Relaxed surfaces of SmAuGa (Pnma)

Miller indices refer to the conventional cell with roughly a = 7.3 Å, b = 4.5 Å, c = 7.8 Å. A slab's termination, or an adsorbate's site, needn't be the most stable one. Unless it was free, the lattice is the bulk crystal's, which may come from another functional.

A (101) slab (8 Au, 8 Ga and 8 Sm atoms), relaxed in r2SCAN:
24
Lattice="4.5186 0 0 0 10.6727 0 0 0 23.9393" pbc="T T F"
Sm 1.13 4.366 7.836
Ga 3.389 2.35 7.873
Sm 3.389 9.781 7.868
Au 1.13 7.65 8.072
Ga 3.389 6.588 8.498
Au 1.13 1.277 8.601
Ga 1.13 9.635 9.896
Au 3.389 4.402 9.976
Sm 3.389 1.177 10.832
Ga 1.13 3.33 10.768
Sm 1.13 6.534 10.892
Au 3.389 8.759 10.925
Au 1.13 1.914 13.015
Sm 3.389 4.139 13.047
Sm 1.13 9.495 13.107
Ga 3.389 7.342 13.172
Ga 3.389 1.037 14.044
Au 1.13 6.271 13.963
Au 3.389 9.396 15.338
Ga 1.13 4.085 15.441
Au 3.389 3.023 15.867
Sm 1.13 0.891 16.072
Sm 3.389 6.306 16.103
Ga 1.13 8.323 16.066

A (201) slab (16 Au, 16 Ga and 16 Sm atoms), relaxed in r2SCAN:
48
Lattice="4.5186 0 0 0 17.1927 0 0 0 28.7374" pbc="T T F"
Au 1.13 15.595 8.135
Ga 3.389 14.434 8.248
Sm 3.389 0.466 8.588
Sm 3.389 8.727 8.76
Ga 1.13 10.594 9.132
Au 3.389 11.932 9.061
Ga 3.389 3.526 9.53
Au 1.13 2.249 9.87
Sm 1.13 5.403 10.171
Sm 1.13 13.563 10.325
Ga 1.13 16.874 10.535
Au 1.13 8.447 10.827
Au 3.389 15.735 11.162
Ga 3.389 7.381 11.648
Sm 3.389 10.567 11.741
Sm 3.389 1.506 12.042
Au 3.389 4.794 12.239
Ga 1.13 3.537 12.662
Ga 3.389 13.659 12.757
Au 1.13 12.416 13.209
Sm 1.13 15.644 13.494
Sm 1.13 6.634 13.619
Ga 1.13 9.804 13.692
Au 1.13 1.476 14.32
Au 3.389 8.672 14.417
Ga 3.389 0.344 15.045
Sm 3.389 3.514 15.118
Sm 3.389 11.696 15.243
Au 3.389 14.924 15.529
Ga 1.13 13.681 15.981
Ga 3.389 6.611 16.076
Au 1.13 5.354 16.499
Sm 1.13 8.642 16.696
Sm 1.13 16.773 16.996
Ga 1.13 2.766 17.09
Au 1.13 11.606 17.575
Au 3.389 1.701 17.91
Ga 3.389 10.467 18.203
Sm 3.389 13.777 18.412
Sm 3.389 4.744 18.566
Au 3.389 7.899 18.867
Ga 1.13 6.622 19.208
Ga 3.389 16.747 19.606
Au 1.13 15.409 19.677
Sm 1.13 1.421 19.977
Sm 1.13 9.681 20.15
Ga 1.13 12.906 20.489
Au 3.389 11.745 20.602

A (100) slab (8 Au, 8 Ga and 8 Sm atoms), relaxed in r2SCAN:
24
Lattice="4.5186 0 0 0 7.7821 0 0 0 30.0972" pbc="T T F"
Sm 3.389 1.751 8.004
Ga 1.13 3.326 9.052
Au 3.389 4.539 9.498
Au 1.13 0.677 9.823
Ga 3.389 7.134 9.963
Sm 1.13 5.601 11.295
Sm 3.389 2.233 11.418
Ga 1.13 0.642 12.847
Au 3.389 7.125 13.004
Au 1.13 3.245 13.457
Ga 3.389 4.563 13.623
Sm 3.389 1.706 15.043
Sm 1.13 6.076 15.055
Ga 1.13 3.219 16.474
Au 3.389 4.537 16.64
Au 1.13 0.657 17.093
Ga 3.389 7.14 17.25
Sm 1.13 5.549 18.679
Sm 3.389 2.181 18.803
Ga 1.13 0.648 20.134
Au 3.389 7.105 20.274
Au 1.13 3.243 20.6
Ga 3.389 4.456 21.045
Sm 1.13 6.031 22.093
